Relaxed structures: In0.5Ga0.5P/Al0.6875Ga0.3125As0.4375P0.5625 on GaAs0.5P0.5(001)

Each layer is strained to the substrate's lattice, and an alloy is one quasirandom cell.

Bulk In0.5Ga0.5P, strained in its (001) plane (8 Ga, 8 In and 16 P atoms), relaxed in r2SCAN+rVV10:
32
Lattice="7.839 0 0 0 7.839 0 0 0 11.5414" pbc="T T T"
Ga 3.95 3.951 0.665
Ga 7.802 3.956 0.654
Ga 3.956 7.802 0.676
In 7.802 7.804 0.669
P 1.956 3.922 1.929
P 2.068 0.003 2.045
P 5.876 4.024 2.046
P 5.769 7.734 2.163
In 1.997 5.842 3.549
Ga 5.841 5.841 3.549
In 2.003 2.002 3.552
In 5.842 1.996 3.556
P 7.731 5.877 4.925
P 0.005 1.955 5.049
P 4.029 5.77 5.05
P 3.922 2.068 5.174
In 7.803 3.957 6.543
In 3.956 7.802 6.549
In 7.797 7.796 6.546
Ga 3.958 3.957 6.551
P 2.065 4.029 7.936
P 5.775 3.922 8.052
P 1.956 7.731 8.054
P 5.876 0.004 8.169
In 1.995 1.996 9.43
Ga 5.843 1.996 9.445
Ga 1.996 5.843 9.423
Ga 5.848 5.849 9.433
P 0.002 5.774 10.71
P 7.734 2.065 10.82
P 3.923 5.876 10.82
P 4.025 1.957 10.93

Bulk Al0.6875Ga0.3125As0.4375P0.5625, strained in its (001) plane (11 Al, 7 As, 5 Ga and 9 P atoms), relaxed in r2SCAN+rVV10:
32
Lattice="7.839 0 0 0 7.839 0 0 0 11.0878" pbc="T T T"
Al 3.869 3.924 0.644
Al 3.876 7.835 0.636
Al 0.053 3.969 0.688
Al 0.047 7.789 0.679
P 1.975 3.934 2.058
As 5.868 3.934 2.051
P 1.976 7.825 2.058
As 5.867 7.826 2.053
Al 1.963 1.968 3.388
Al 2.011 5.872 3.429
Al 5.876 1.962 3.472
Ga 5.832 5.878 3.515
As 0.023 1.97 4.866
As 3.894 1.965 4.867
As 0.025 5.872 4.862
P 3.895 5.871 4.863
Al 3.872 7.787 6.239
Ga 0.006 3.926 6.321
Ga 3.909 3.969 6.274
Ga 0.044 7.836 6.288
P 1.973 3.933 7.646
P 5.863 3.935 7.646
P 1.975 7.823 7.646
As 5.861 7.825 7.649
Al 2.005 1.96 8.965
Al 5.832 2.003 9.015
Ga 1.963 5.875 9.005
Al 5.879 5.838 9.059
As 0.018 1.967 10.382
P 3.898 1.966 10.383
P 0.022 5.872 10.379
P 3.9 5.873 10.381

A superlattice of the two layers (18 Al, 12 As, 18 Ga, 12 In and 36 P atoms), relaxed in r2SCAN:
96
Lattice="7.839 0 0 0 7.839 0 0 0 33.947" pbc="T T T"
Ga 3.926 3.974 0.642
Ga 7.828 3.948 0.676
Ga 3.933 7.78 0.665
In 7.825 7.826 0.739
P 1.968 3.934 1.957
P 5.866 4.01 2.021
P 2.09 7.836 2.091
P 5.749 7.742 2.157
Ga 5.836 5.835 3.531
In 2.019 2.01 3.57
In 5.83 1.999 3.557
In 1.998 5.84 3.587
P 7.716 5.874 4.929
P 0.002 1.954 5.045
P 4.04 5.766 5.06
P 3.929 2.07 5.194
In 7.799 3.952 6.546
In 7.792 7.797 6.548
Ga 3.962 3.959 6.563
In 3.958 7.799 6.556
P 2.064 4.03 7.939
P 5.775 3.923 8.057
P 1.955 7.73 8.059
P 5.876 0.005 8.177
In 1.998 1.998 9.434
Ga 5.841 2 9.446
Ga 1.998 5.84 9.429
Ga 5.847 5.847 9.434
P 7.838 5.764 10.704
P 7.73 2.077 10.816
P 3.928 5.873 10.828
P 4.03 1.962 10.939
Ga 3.956 3.953 12.224
Ga 7.795 3.96 12.203
Ga 3.965 7.803 12.22
In 7.797 7.803 12.174
P 2.049 0.003 13.547
P 1.95 3.924 13.471
P 5.881 4.031 13.621
P 5.795 7.727 13.697
In 1.97 1.984 15.064
In 5.869 1.978 15.098
In 1.972 5.862 15.062
Ga 5.859 5.861 15.121
P 7.761 5.878 16.537
P 0.015 1.959 16.644
P 3.99 5.862 16.571
P 3.904 1.971 16.658
Al 0.022 3.948 17.916
Al 3.895 3.937 17.938
Al 0.026 7.809 17.919
Al 3.89 7.818 17.916
P 1.955 3.948 19.287
As 5.881 3.927 19.336
P 1.962 7.809 19.296
As 5.874 7.83 19.328
Al 1.958 1.968 20.612
Al 5.877 1.958 20.743
Al 1.997 5.869 20.677
Ga 5.842 5.879 20.777
As 0.034 1.968 22.113
As 3.88 1.964 22.108
As 0.028 5.872 22.121
P 3.89 5.87 22.104
Ga 0.051 -0.001 23.533
Ga 3.906 3.968 23.514
Al 3.87 7.787 23.479
Ga 0.01 3.922 23.567
P 1.974 3.932 24.889
P 5.863 3.934 24.886
P 1.976 7.823 24.887
As 5.863 7.825 24.886
Al 2.003 1.958 26.201
Ga 1.961 5.877 26.24
Al 5.835 2.001 26.251
Al 5.882 5.839 26.296
As 0.021 1.968 27.619
P 3.898 1.96 27.605
P 0.026 5.871 27.619
P 3.898 5.878 27.607
Al 3.863 3.921 28.936
Al 0.063 3.968 29.016
Al 0.052 7.79 29.002
Al 3.875 7.837 28.951
As 5.849 3.931 30.335
P 1.999 3.928 30.377
P 1.982 7.832 30.382
As 5.865 7.825 30.362
Al 1.984 1.967 31.725
Al 2.031 5.874 31.737
Al 5.865 1.971 31.759
Ga 5.807 5.866 31.803
As 0.003 2.041 33.134
As 0.015 5.811 33.097
As 3.927 1.951 33.21
P 3.904 5.883 33.192
